Relaxed point defects in CuCdAlTe3 (Cm)

Each is one defect in a periodic cell, named by the atoms that it adds and removes. Nearby atoms may have rearranged, and its site needn't be the most stable one. Unless it was free, the lattice is the bulk crystal's, which may come from another functional.

One Cu vacancy (Al10Cd10Cu9Te30), relaxed in r2SCAN:
59
Lattice="-5.3409 0 11.2844 7.2619 -10.9121 -0.0002 19.8648 0 -11.2849" pbc="T T T"
Te 19.393 -2.109 -10.069
Cd 23.93 -8.726 -9.515
Te 15.841 0 -7.895
Al 20.496 -6.555 -7.7
Te 19.724 -8.737 -6.316
Te 19.72 -4.377 -6.313
Cu 17.187 -8.731 -5.664
Cu 17.184 -4.36 -5.653
Cu 17.179 0 -5.663
Te 16.68 -6.549 -4.396
Te 16.663 -2.181 -4.392
Te 9.394 0 -4.411
Cd 21.157 -8.805 -3.812
Cd 13.92 -6.526 -3.849
Cd 13.895 -2.107 -3.812
Te 13.184 -8.722 -2.236
Te 13.181 -4.351 -2.216
Te 5.922 -2.19 -2.236
Al 10.57 -8.774 -2.056
Al 17.83 -6.545 -2.055
Al 10.568 -4.367 -2.055
Al 10.593 0 -2.1
Te 13.179 0 -2.119
Te 17.058 -8.735 -0.683
Te 9.782 -6.56 -0.693
Te 17.044 -4.353 -0.693
Te 9.796 -2.178 -0.683
Te 2.449 0 -0.716
Cu 14.529 -8.733 -0.01
Cu 7.243 -6.577 0.04
Cu 14.505 -4.335 0.039
Cu 7.267 -2.179 -0.01
Te 6.79 -8.803 1.215
Te 6.717 0 1.245
Te 14.002 -6.55 1.25
Te 6.74 -4.362 1.25
Cd 3.926 0 1.714
Cd 11.234 -6.556 1.781
Cd 3.972 -4.356 1.781
Cd 11.327 -2.186 1.77
Te 10.49 -8.74 3.406
Te 3.244 -6.555 3.403
Te 10.506 -4.357 3.403
Te 3.228 -2.172 3.406
Al 7.864 -8.712 3.548
Al 0.602 -2.2 3.548
Al 7.893 -4.357 3.584
Al 7.891 0 3.569
Te 7.117 -6.535 4.972
Te 7.122 -2.175 4.969
Te -0.153 0 4.951
Cu 4.582 -6.552 5.632
Cu 4.584 -2.182 5.62
Te 4.06 -8.731 6.892
Te 4.077 -4.363 6.889
Cd 1.317 -4.386 7.436
Cd 1.294 0 7.414
Te 0.578 -6.562 9.068
Al -2.032 -2.138 9.229
